Relaxed structures from a DFT study of CH3C(N)N adsorbed on Co(0001)

They can include metastable forms and reference structures, such as a clean host or a free molecule. Learned potentials proposed many of the starting structures, and made any amorphous part.

A slab (C2Co64H3N2, net moment 102.8 μB), relaxed in rev-vdW-DF2 with the first 32 atoms held:
71
Lattice="9.913 0 0 -4.9565 8.5849 0 0 0 22.5" pbc="T T F"
Co 0 1.431 6
Co 2.478 1.431 6
Co 4.957 1.431 6
Co 7.435 1.431 6
Co -1.239 3.577 6
Co 1.239 3.577 6
Co 3.717 3.577 6
Co 6.196 3.577 6
Co -2.478 5.723 6
Co 0 5.723 6
Co 2.478 5.723 6
Co 4.957 5.723 6
Co -3.717 7.87 6
Co -1.239 7.87 6
Co 1.239 7.87 6
Co 3.717 7.87 6
Co 1.239 0.715 8.001
Co 3.717 0.715 8.001
Co 6.196 0.715 8.001
Co 8.674 0.715 8.001
Co 0 2.862 8.001
Co 2.478 2.862 8.001
Co 4.957 2.862 8.001
Co 7.435 2.862 8.001
Co -1.239 5.008 8.001
Co 1.239 5.008 8.001
Co 3.717 5.008 8.001
Co 6.196 5.008 8.001
Co -2.478 7.154 8.001
Co 0 7.154 8.001
Co 2.478 7.154 8.001
Co 4.957 7.154 8.001
Co 0.007 1.433 10.029
Co 4.963 1.413 10.04
Co 3.7 3.575 10.029
Co 6.225 3.574 10.028
Co -2.464 5.724 10.032
Co 0.004 5.712 10.036
Co 2.474 5.725 10.033
Co 4.961 5.715 10.016
Co -3.708 7.866 10.027
Co -1.225 7.864 10.018
Co 1.239 7.862 10.02
Co 3.72 7.864 10.027
Co 2.486 1.435 10.057
Co 7.441 1.434 10.057
Co -1.239 3.566 10.052
Co 1.25 3.568 10.051
Co 1.219 0.697 11.965
Co 3.695 0.689 12.031
Co 6.224 0.691 12.032
Co 8.705 0.695 11.964
Co 0.006 2.852 11.981
Co 4.962 2.957 11.95
Co -1.238 5 11.98
Co 1.243 5.002 11.979
Co 3.706 5.051 11.953
Co 6.213 5.052 11.951
Co 4.963 7.146 11.963
Co -2.465 7.165 11.965
Co 0.005 7.155 11.961
Co 2.477 7.165 11.967
Co 2.473 2.857 12.122
Co 7.449 2.852 12.123
N 3.8 2.065 13.29
N 6.129 2.063 13.297
C 4.963 2.497 13.898
C 4.961 3.335 15.133
H 4.053 3.95 15.178
H 5.852 3.976 15.162
H 4.979 2.676 16.017

A slab (C2Co64H3N2, net moment 103 μB), relaxed in rev-vdW-DF2 with the first 32 atoms held:
71
Lattice="9.913 0 0 -4.9565 8.5849 0 0 0 22.5" pbc="T T F"
Co 0 1.431 6
Co 2.478 1.431 6
Co 4.957 1.431 6
Co 7.435 1.431 6
Co -1.239 3.577 6
Co 1.239 3.577 6
Co 3.717 3.577 6
Co 6.196 3.577 6
Co -2.478 5.723 6
Co 0 5.723 6
Co 2.478 5.723 6
Co 4.957 5.723 6
Co -3.717 7.87 6
Co -1.239 7.87 6
Co 1.239 7.87 6
Co 3.717 7.87 6
Co 1.239 0.715 8.001
Co 3.717 0.715 8.001
Co 6.196 0.715 8.001
Co 8.674 0.715 8.001
Co 0 2.862 8.001
Co 2.478 2.862 8.001
Co 4.957 2.862 8.001
Co 7.435 2.862 8.001
Co -1.239 5.008 8.001
Co 1.239 5.008 8.001
Co 3.717 5.008 8.001
Co 6.196 5.008 8.001
Co -2.478 7.154 8.001
Co 0 7.154 8.001
Co 2.478 7.154 8.001
Co 4.957 7.154 8.001
Co 0.004 1.427 10.031
Co 2.49 1.431 10.032
Co 7.442 1.428 10.041
Co -1.234 3.574 10.032
Co 3.728 3.563 10.03
Co -2.463 5.721 10.028
Co 0.01 5.726 10.034
Co 2.477 5.73 10.031
Co 4.98 5.729 10.006
Co -3.708 7.876 10.026
Co -1.229 7.87 10.034
Co 4.964 1.438 10.061
Co 1.253 3.58 10.058
Co 6.189 3.564 10.053
Co 1.254 7.863 10.06
Co 3.707 7.859 10.053
Co 3.793 5.046 11.938
Co 1.241 0.725 11.969
Co 3.721 0.683 11.976
Co 6.204 0.716 11.982
Co 8.673 0.704 11.98
Co 2.437 2.823 12.031
Co -0.01 2.851 11.972
Co 7.431 2.856 11.979
Co -1.227 4.999 11.971
Co 1.19 4.985 12.031
Co 6.247 5.021 11.953
Co -2.476 7.153 11.97
Co -0.025 7.168 11.975
Co 4.999 7.181 11.95
Co 4.982 2.851 12.115
Co 2.481 7.172 12.114
N 3.62 3.609 13.254
N 2.458 5.619 13.26
C 3.404 4.823 13.883
C 4.119 5.232 15.126
H 5.11 4.762 15.172
H 4.215 6.325 15.171
H 3.537 4.9 16.002

A slab (C2Co64H3N2, net moment 103.2 μB), relaxed in rev-vdW-DF2 with the first 32 atoms held:
71
Lattice="9.913 0 0 -4.9565 8.5849 0 0 0 22.5" pbc="T T F"
Co 0 1.431 6
Co 2.478 1.431 6
Co 4.957 1.431 6
Co 7.435 1.431 6
Co -1.239 3.577 6
Co 1.239 3.577 6
Co 3.717 3.577 6
Co 6.196 3.577 6
Co -2.478 5.723 6
Co 0 5.723 6
Co 2.478 5.723 6
Co 4.957 5.723 6
Co -3.717 7.87 6
Co -1.239 7.87 6
Co 1.239 7.87 6
Co 3.717 7.87 6
Co 1.239 0.715 8.001
Co 3.717 0.715 8.001
Co 6.196 0.715 8.001
Co 8.674 0.715 8.001
Co 0 2.862 8.001
Co 2.478 2.862 8.001
Co 4.957 2.862 8.001
Co 7.435 2.862 8.001
Co -1.239 5.008 8.001
Co 1.239 5.008 8.001
Co 3.717 5.008 8.001
Co 6.196 5.008 8.001
Co -2.478 7.154 8.001
Co 0 7.154 8.001
Co 2.478 7.154 8.001
Co 4.957 7.154 8.001
Co 0.003 1.423 10.029
Co 2.489 1.433 10.038
Co 7.44 1.426 10.037
Co -1.238 3.574 10.03
Co 3.725 3.567 10.037
Co -2.461 5.722 10.029
Co 0.01 5.721 10.04
Co 2.479 5.723 10.039
Co 4.989 5.735 9.998
Co -3.705 7.877 10.028
Co -1.227 7.87 10.032
Co 4.965 1.439 10.058
Co 1.247 3.576 10.053
Co 6.187 3.568 10.055
Co 1.256 7.862 10.056
Co 3.71 7.854 10.053
Co 3.822 5.061 11.948
Co 1.236 0.722 11.971
Co 3.721 0.686 11.974
Co 6.2 0.713 11.979
Co 8.667 0.699 11.974
Co -0.032 2.838 11.958
Co 2.428 2.822 12.032
Co 7.423 2.853 11.974
Co -1.232 4.995 11.974
Co 1.182 4.974 12.033
Co 6.244 5.026 11.958
Co -2.472 7.154 11.972
Co -0.022 7.164 11.973
Co 5.001 7.176 11.957
Co 4.966 2.857 12.108
Co 2.481 7.154 12.106
N 3.644 3.652 13.255
N 2.506 5.616 13.259
C 2.692 4.411 13.896
C 2.156 4.098 15.254
H 2.079 3.012 15.393
H 1.174 4.567 15.394
H 2.848 4.501 16.013
